Relaxed crystal structures

Dy2ZrS5 (Pnma), relaxed in r2SCAN:
{"group": "Pnma", "cell": {"a": 11.578, "b": 7.733, "c": 7.251}, "sites": [["Dy", "8d", 0.1791, 0.0026, 0.0203], ["Zr", "4c", 0.4941, 0.25, 0.0777], ["S", "4c", 0.2083, 0.25, 0.3081], ["S", "4c", 0.3182, 0.25, 0.8302], ["S", "4c", 0.4971, 0.25, 0.4496], ["S", "8d", 0.0952, 0.0368, 0.66]]}

NiZr2S4 (P-3m1), relaxed in r2SCAN:
{"group": "P-3m1", "cell": {"a": 7.333, "c": 5.819}, "sites": [["Zr", "1a", 0, 0, 0], ["Zr", "3e", 0.5, 0, 0], ["Ni", "2d", "1/3", "2/3", 0.3447], ["S", "2d", "1/3", "2/3", 0.7391], ["S", "6i", 0.1646, 0.8354, 0.2534]]}

NiZr2S4 (Pm), relaxed in r2SCAN:
{"group": "Pm", "cell": {"a": 6.326, "b": 3.698, "c": 5.806, "beta": 89.67}, "sites": [["Zr", "1a", 0, 0, 0], ["Zr", "1b", 0.5008, 0.5, 0.0075], ["S", "1a", 0.3279, 0, 0.2569], ["S", "1b", 0.8346, 0.5, 0.2616], ["S", "1a", 0.6667, 0, 0.7427], ["S", "1b", 0.1653, 0.5, 0.7546], ["Ni", "1a", 0.6667, 0, 0.3451]]}

NiZrS2 (P3m1), relaxed in r2SCAN:
{"group": "P3m1", "cell": {"a": 3.69, "c": 5.761}, "sites": [["Zr", "1a", 0, 0, 0], ["S", "1b", "1/3", "2/3", 0.2677], ["S", "1c", "2/3", "1/3", 0.7415], ["Ni", "1c", "2/3", "1/3", 0.3435]]}

NiZrS2 (P2/m), relaxed in r2SCAN:
{"group": "P2/m", "cell": {"a": 6.305, "b": 3.691, "c": 5.855, "beta": 88.81}, "sites": [["Zr", "1a", 0, 0, 0], ["Zr", "1e", 0.5, 0.5, 0], ["S", "2m", 0.3199, 0, 0.2616], ["S", "2n", 0.8322, 0.5, 0.2588], ["Ni", "2m", 0.6598, 0, 0.3462]]}

NiZrS2 (P3m1), relaxed in HSE06:
{"group": "P3m1", "cell": {"a": 3.686, "c": 5.748}, "sites": [["Zr", "1a", 0, 0, 0], ["S", "1b", "1/3", "2/3", 0.2614], ["S", "1c", "2/3", "1/3", 0.7413], ["Ni", "1c", "2/3", "1/3", 0.337]]}

BaZrMo2S6 (P-6), relaxed in r2SCAN:
{"group": "P-6", "cell": {"a": 5.81, "c": 7.973}, "sites": [["Zr", "1a", 0, 0, 0], ["Mo", "1c", "1/3", "2/3", 0], ["Mo", "1e", "2/3", "1/3", 0], ["Ba", "1d", "1/3", "2/3", 0.5], ["S", "6l", 0.3495, 0.0038, 0.1935]]}

PbZrMo2S6 (P63/mcm), relaxed in r2SCAN:
{"group": "P6_3/mcm", "cell": {"a": 5.774, "c": 14.807}, "sites": [["Zr", "2a", 0, 0, 0.25], ["Pb", "2b", 0, 0, 0], ["Mo", "4c", "1/3", "2/3", 0.25], ["S", "12k", 0.3531, 0, 0.1451]]}

CdZrMo2S6 (P63/mcm), relaxed in r2SCAN:
{"group": "P6_3/mcm", "cell": {"a": 5.786, "c": 13.255}, "sites": [["Zr", "2a", 0, 0, 0.25], ["Cd", "2b", 0, 0, 0], ["Mo", "4c", "1/3", "2/3", 0.25], ["S", "12k", 0.3558, 0, 0.1328]]}

Zr3Mo7S18 (Cm), relaxed in r2SCAN:
{"group": "Cm", "cell": {"a": 17.075, "b": 9.836, "c": 7.434, "beta": 121.2}, "sites": [["Zr", "2a", 0, 0, 0], ["Zr", "2a", 0.3389, 0, 0.0055], ["Zr", "2a", 0.1227, 0, 0.5218], ["Mo", "2a", 0.6718, 0, 0.0072], ["Mo", "4b", 0.0078, 0.3363, 0.0084], ["Mo", "4b", 0.3354, 0.3378, 0.0061], ["Mo", "4b", 0.6689, 0.3273, 0.0004], ["S", "2a", 0.1754, 0, 0.2472], ["S", "2a", 0.511, 0, 0.2542], ["S", "2a", 0.8359, 0, 0.2489], ["S", "4b", 1.0021, 0.1752, 0.2572], ["S", "4b", 0.3329, 0.1753, 0.2486], ["S", "4b", 0.6707, 0.1661, 0.245], ["S", "2a", 0.057, 0, 0.752], ["S", "2a", 0.4015, 0, 0.7612], ["S", "2a", 0.7276, 0, 0.7653], ["S", "4b", 0.8908, 0.177, 0.7623], ["S", "4b", 0.2256, 0.1809, 0.7561], ["S", "4b", 0.5604, 0.1629, 0.7647]]}

PbZrMo2S6 (P63/m), relaxed in r2SCAN:
{"group": "P6_3/m", "cell": {"a": 5.793, "c": 15.054}, "sites": [["Zr", "2c", "1/3", "2/3", 0.25], ["Mo", "2d", "2/3", "1/3", 0.25], ["Mo", "2a", 0, 0, 0.25], ["Pb", "2b", 0, 0, 0], ["S", "12i", 0.3358, 0.3204, 0.1473]]}

PbZrW2S6 (P63/m), relaxed in r2SCAN:
{"group": "P6_3/m", "cell": {"a": 5.771, "c": 15.133}, "sites": [["Zr", "2c", "1/3", "2/3", 0.25], ["W", "2d", "2/3", "1/3", 0.25], ["W", "2a", 0, 0, 0.25], ["Pb", "2b", 0, 0, 0], ["S", "12i", 0.3357, 0.3197, 0.1474]]}

ZrSnW2S6 (P63/m), relaxed in r2SCAN:
{"group": "P6_3/m", "cell": {"a": 5.765, "c": 14.736}, "sites": [["Zr", "2c", "1/3", "2/3", 0.25], ["W", "2d", "2/3", "1/3", 0.25], ["W", "2a", 0, 0, 0.25], ["Sn", "2b", 0, 0, 0], ["S", "12i", 0.3353, 0.3194, 0.1444]]}

CdZrMo2S6 (P63/m), relaxed in r2SCAN:
{"group": "P6_3/m", "cell": {"a": 5.783, "c": 13.843}, "sites": [["Zr", "2c", "1/3", "2/3", 0.25], ["Mo", "2d", "2/3", "1/3", 0.25], ["Mo", "2a", 0, 0, 0.25], ["Cd", "2b", 0, 0, 0], ["S", "12i", 0.3342, 0.3195, 0.138]]}
